Relaxed surfaces of Ti5O (C2/c)

Miller indices refer to the conventional cell with roughly a = 9.9 Å, b = 5.1 Å, c = 7.6 Å, beta = 111.3°. A slab's termination, or an adsorbate's site, needn't be the most stable one. Unless it was free, the lattice is the bulk crystal's, which may come from another functional.

A (311) slab (16 O and 80 Ti atoms), relaxed in RPBE:
96
Lattice="9.2428 0 0 3.6417 17.5587 0 0 0 23.8092" pbc="T T F"
O 9.255 0.086 7.559
Ti 1.168 1.479 8.264
O 3.194 1.866 8.255
O 9.624 10.604 8.289
Ti 7.962 3.319 8.427
Ti 5.544 5.062 8.408
Ti 3.048 6.809 8.431
Ti 7.549 10.331 8.436
Ti 5.105 12.044 8.365
Ti 11.923 13.794 8.41
Ti 9.416 15.591 8.414
Ti 9.936 8.536 8.482
Ti 7.124 17.341 8.506
Ti 7.66 0.38 8.639
Ti 4.439 16.179 8.597
Ti 5.19 2.21 8.731
Ti 6.932 14.375 8.703
Ti 2.912 3.918 8.773
Ti 9.735 5.654 8.751
Ti 2.38 10.956 8.781
Ti 9.344 12.657 8.783
Ti 7.296 7.446 8.858
Ti 4.931 9.175 8.852
O 6.359 3.652 9.655
O 3.549 12.425 9.659
Ti 11.438 15.73 10.399
Ti 3.037 1.664 10.544
Ti 5.014 6.899 10.507
Ti 4.673 13.934 10.549
Ti 9.087 17.466 10.546
Ti 9.832 3.35 10.568
Ti 7.499 5.137 10.597
Ti 2.66 8.657 10.57
Ti 9.453 10.406 10.568
Ti 7.009 12.126 10.554
O 9.561 5.429 10.822
O 6.739 14.22 10.757
Ti 0.411 0.465 10.922
Ti 7.166 2.214 10.944
Ti 6.44 16.299 10.942
Ti 4.784 3.935 10.986
Ti 2.361 5.762 11.013
Ti 9.252 7.509 10.975
Ti 6.861 9.243 10.963
Ti 4.371 11.022 10.973
Ti 11.224 12.718 11.006
Ti 8.792 14.552 10.983
O 3.483 7.237 11.93
O 9.949 16.03 11.879
Ti 5.006 1.774 12.823
Ti 4.639 8.715 12.827
Ti 2.207 10.549 12.804
Ti 9.061 12.245 12.836
Ti 6.57 14.023 12.847
Ti 4.18 15.758 12.834
Ti 11.071 17.504 12.797
Ti 2.624 3.494 12.865
Ti 9.379 5.243 12.887
Ti 6.992 6.968 12.867
O 0.229 0.279 12.987
O 6.692 9.047 13.052
Ti 2.291 0.572 13.212
Ti 9.201 2.358 13.241
Ti 3.979 12.861 13.241
Ti 10.772 14.61 13.239
Ti 6.753 4.045 13.265
Ti 4.344 5.801 13.263
Ti 8.759 9.333 13.26
Ti 6.422 11.141 13.255
Ti 8.417 16.367 13.303
Ti 1.993 7.537 13.41
O 3.43 2.056 14.154
O 9.882 10.842 14.15
Ti 6.878 1.79 15.037
Ti 4.087 10.61 15.026
Ti 11.052 12.311 15.028
Ti 8.5 14.091 14.957
Ti 6.136 15.821 14.951
Ti 0.054 0.054 15.058
Ti 4.6 3.498 15.078
Ti 6.5 8.891 15.106
Ti 2.13 5.328 15.17
Ti 8.993 7.088 15.212
Ti 6.308 5.925 15.303
Ti 3.495 14.731 15.327
Ti 4.246 0.646 15.402
Ti 1.827 2.389 15.382
Ti 4.016 7.676 15.395
Ti 10.752 9.473 15.4
Ti 8.327 11.223 15.444
Ti 5.882 12.936 15.374
Ti 10.383 16.458 15.378
Ti 8.622 4.229 15.545
O 3.808 12.663 15.52
O 6.595 3.842 15.554
O 9.777 5.622 16.25

A (311) slab with CO added as an adsorbate (1 C, 17 O and 80 Ti atoms), relaxed in RPBE with the first 49 atoms held:
98
Lattice="9.2428 0 0 3.6417 17.5587 0 0 0 23.8092" pbc="T T F"
O 9.255 0.086 6.309
Ti 1.168 1.479 7.014
O 3.194 1.866 7.005
O 9.624 10.604 7.039
Ti 5.105 12.044 7.115
Ti 7.962 3.319 7.177
Ti 5.544 5.062 7.158
Ti 3.048 6.809 7.181
Ti 9.936 8.536 7.232
Ti 7.549 10.331 7.186
Ti 11.923 13.794 7.16
Ti 9.416 15.591 7.164
Ti 4.439 16.179 7.347
Ti 7.124 17.341 7.256
Ti 7.66 0.38 7.389
Ti 5.19 2.21 7.481
Ti 2.912 3.918 7.523
Ti 9.735 5.654 7.501
Ti 2.38 10.956 7.531
Ti 9.344 12.657 7.533
Ti 6.932 14.375 7.453
Ti 7.296 7.446 7.608
Ti 4.931 9.175 7.602
O 6.359 3.652 8.405
O 3.549 12.425 8.409
Ti 11.438 15.73 9.149
Ti 3.037 1.664 9.294
Ti 9.832 3.35 9.318
Ti 7.499 5.137 9.347
Ti 5.014 6.899 9.257
Ti 2.66 8.657 9.32
Ti 9.453 10.406 9.318
Ti 7.009 12.126 9.304
Ti 4.673 13.934 9.299
Ti 9.087 17.466 9.296
O 6.739 14.22 9.507
O 9.561 5.429 9.572
Ti 0.411 0.465 9.672
Ti 7.166 2.214 9.694
Ti 4.784 3.935 9.736
Ti 9.252 7.509 9.725
Ti 6.861 9.243 9.713
Ti 4.371 11.022 9.723
Ti 8.792 14.552 9.733
Ti 6.44 16.299 9.692
Ti 2.361 5.762 9.763
Ti 11.224 12.718 9.756
O 9.949 16.03 10.629
O 3.483 7.237 10.68
Ti 2.196 10.548 11.543
Ti 5.016 1.777 11.579
Ti 2.626 3.499 11.599
Ti 9.387 5.242 11.64
Ti 6.996 6.967 11.615
Ti 4.64 8.712 11.571
Ti 9.046 12.258 11.596
Ti 6.582 13.985 11.584
Ti 4.177 15.757 11.567
Ti 11.081 17.492 11.567
O 0.244 0.275 11.737
O 6.692 9.041 11.798
Ti 2.3 0.583 11.964
Ti 9.194 2.354 11.982
Ti 6.75 4.06 12.01
Ti 4.342 5.81 12.011
Ti 8.759 9.331 12.003
Ti 6.417 11.129 11.996
Ti 3.983 12.864 11.985
Ti 10.79 14.606 11.993
Ti 8.447 16.322 12.108
Ti 1.992 7.547 12.156
O 3.434 2.081 12.9
O 9.875 10.843 12.896
Ti 6.173 15.813 13.72
Ti 0.103 0.051 13.809
Ti 6.904 1.832 13.756
Ti 4.603 3.527 13.82
Ti 4.083 10.595 13.76
Ti 11.067 12.291 13.768
Ti 2.119 5.347 13.919
Ti 6.492 8.892 13.852
Ti 8.487 14.104 13.927
Ti 8.99 7.107 13.966
Ti 3.509 14.733 14.05
Ti 1.803 2.452 14.1
Ti 6.308 5.947 14.053
Ti 4.009 7.685 14.149
Ti 10.751 9.476 14.147
Ti 5.878 12.882 14.107
Ti 4.203 0.688 14.193
Ti 8.315 11.18 14.193
Ti 10.328 16.428 14.229
O 6.595 3.867 14.297
Ti 8.617 4.266 14.294
O 3.811 12.658 14.264
C 8.139 16.193 14.424
O 9.774 5.649 15.015
O 9.03 15.417 15.316
